Relaxed surfaces of Hg4SeS3 (P-43m)

Miller indices refer to the conventional cell with roughly a = 6.0 Å. A slab's termination, or an adsorbate's site, needn't be the most stable one. Unless it was free, the lattice is the bulk crystal's, which may come from another functional.

A (100) slab (12 Hg, 9 S and 3 Se atoms), relaxed in r2SCAN with the first 14 atoms held:
24
Lattice="5.9918 0 0 0 5.9918 0 0 0 32.1155" pbc="T T F"
Se 0 0 11.528
S 2.996 2.996 11.528
Hg 1.534 1.534 13.062
Hg 4.458 4.458 13.062
S 2.996 0 14.524
S 0 2.996 14.524
Hg 4.458 1.534 15.985
Hg 1.534 4.458 15.985
Se 0 0 17.52
S 2.996 2.996 17.52
Hg 1.534 1.534 19.054
Hg 4.458 4.458 19.054
S 2.996 0 20.516
S 0 2.996 20.516
Hg 4.512 4.512 8.278
S 2.85 0.142 8.454
S 0.142 2.85 8.454
Hg 4.448 1.531 9.975
Hg 1.531 4.448 9.975
Hg 4.515 1.49 21.996
Hg 1.49 4.515 21.996
S 3.168 3.168 23.49
Se 5.793 5.793 23.68
Hg 1.528 1.528 23.765

A (100) slab (12 Hg, 9 S and 3 Se atoms), relaxed in r2SCAN with the first 12 atoms held:
24
Lattice="5.9918 0 0 0 5.9918 0 0 0 30.5814" pbc="T T F"
Se 0 0 11.528
S 2.996 2.996 11.528
Hg 1.534 1.534 13.062
Hg 4.458 4.458 13.062
S 2.996 0 14.524
S 0 2.996 14.524
Hg 4.458 1.534 15.985
Hg 1.534 4.458 15.985
Se 0 0 17.52
S 2.996 2.996 17.52
Hg 1.534 1.534 19.054
Hg 4.458 4.458 19.054
Hg 2.058 2.058 7.259
Hg 3.934 3.934 7.259
S 2.996 0 8.514
S 0 2.996 8.514
Hg 4.473 1.518 9.996
Hg 1.518 4.473 9.996
S 2.996 0 20.439
S 0 2.996 20.439
Hg 4.473 1.519 22.042
Hg 1.519 4.473 22.042
S 2.996 2.996 23.304
Se 0 0 23.425

A (211) slab (20 Hg, 15 S and 5 Se atoms), relaxed in r2SCAN with the first 16 atoms held:
40
Lattice="8.4738 0 0 0 10.3782 0 0 0 25.1477" pbc="T T F"
S 2.118 0 10.739
S 6.355 0 10.739
Hg 2.17 2.574 10.71
Hg 6.304 2.574 10.71
Se 0 3.459 11.962
S 4.237 3.459 11.962
Hg 4.237 6.033 12.021
Hg 0 6.117 11.962
S 2.118 6.919 13.185
S 6.355 6.919 13.185
Hg 2.067 9.492 13.156
Hg 6.406 9.492 13.156
S 0 0 14.408
Se 4.237 0 14.408
Hg 4.237 2.657 14.408
Hg 0 2.574 14.468
Se 8.096 0.088 6.92
S 3.866 0.209 7.047
Hg 1.418 1.711 7.401
Hg 5.611 1.743 7.418
S 2.638 3.608 8.298
S 6.912 3.576 8.292
Hg 1.207 5.448 8.797
Hg 5.528 5.456 8.779
Hg 0.1 9.639 9.344
Hg 4.345 9.691 9.332
Se 3.788 7.024 9.543
S 8.071 7 9.559
S 2.121 3.631 15.551
S 6.359 3.631 15.551
Hg 2.085 6.577 15.696
Hg 6.304 6.578 15.697
S 4.199 6.794 16.995
Hg 8.456 9.356 16.954
Hg 2.138 1.842 17.055
Hg 6.317 1.842 17.055
Se 8.436 6.756 17.147
Hg 4.22 9.281 17.092
S 2.091 10.254 18.26
S 6.341 10.254 18.261

A (110) slab (12 Hg, 9 S and 3 Se atoms), relaxed in r2SCAN with the first 8 atoms held:
24
Lattice="5.9918 0 0 0 8.4738 0 0 0 24.7833" pbc="T T F"
Hg 1.534 4.237 11.307
Hg 1.534 0 11.409
S 2.996 2.118 11.358
S 2.996 6.355 11.358
S 0 0 13.476
Hg 4.458 2.067 13.476
Se 0 4.237 13.476
Hg 4.458 6.406 13.476
S 3.035 2.209 6.996
S 3.035 6.265 6.996
Hg 2.08 0 7.483
Hg 1.767 4.237 7.707
Se 0.014 0 9.207
Hg 4.395 2.114 9.151
Hg 4.395 6.36 9.151
S 5.885 4.237 9.316
S 2.912 2.099 15.542
S 2.912 6.375 15.542
Hg 1.369 0 15.71
Hg 1.47 4.237 15.766
Hg 4.816 2.149 17.164
Hg 4.816 6.325 17.164
S 0.003 4.237 17.831
Se 0.036 0 17.976

A (210) slab (32 Hg, 24 S and 8 Se atoms), relaxed in r2SCAN with the first 24 atoms held:
64
Lattice="11.9837 0 0 0 13.3982 0 0 0 24.8585" pbc="T T F"
Hg 1.534 7.353 10.468
Hg 7.526 7.353 10.468
Se 0 2.68 11.089
Se 5.992 2.68 11.089
S 2.996 9.379 11.089
S 8.988 9.379 11.089
Hg 1.534 11.405 11.711
Hg 7.526 11.405 11.711
Hg 4.458 4.738 11.776
Hg 10.45 4.738 11.776
S 2.996 0 12.429
S 8.988 0 12.429
S 0 6.699 12.429
S 5.992 6.699 12.429
Hg 1.534 1.994 13.148
Hg 7.526 1.994 13.148
Hg 4.458 8.66 13.083
Hg 10.45 8.66 13.083
S 2.996 4.019 13.769
S 8.988 4.019 13.769
Se 0 10.719 13.769
Se 5.992 10.719 13.769
Hg 1.534 6.045 14.391
Hg 7.526 6.045 14.391
S 2.883 10.578 6.888
S 11.264 3.742 7.105
Hg 2.814 12.766 7.588
Hg 11.554 5.962 7.839
S 9.147 1.116 8.238
S 3.195 1.609 8.232
Se 6.191 8.046 8.215
Se 0.415 8.26 8.163
Hg 1.054 2.744 8.356
Hg 4.455 6.455 8.847
Hg 4.27 9.861 8.77
Hg 8.863 3.337 9.003
Hg 7.3 13.323 8.977
Hg 10.933 9.853 9.61
S 0.175 12.038 9.584
S 9.205 5.582 9.696
S 2.771 5.144 9.819
S 5.652 11.994 9.945
Hg 4.186 0.955 10.474
Hg 10.773 0.387 10.628
Hg 4.781 13.012 14.231
Hg 10.177 12.443 14.384
S 11.644 1.404 14.913
S 8.763 8.254 15.04
Hg 4.941 3.545 15.249
S 3.213 7.817 15.163
S 6.167 1.36 15.274
Hg 1.308 0.075 15.882
Hg 2.871 10.061 15.856
Hg 10.447 6.943 16.011
Hg 10.262 3.537 16.088
Hg 7.046 10.654 16.502
Se 0.2 5.353 16.644
S 9.187 11.789 16.626
S 3.155 12.283 16.621
Se 6.407 5.138 16.695
Hg 5.562 7.436 17.02
Hg 8.806 0.633 17.27
S 5.272 9.656 17.753
S 8.875 2.82 17.971
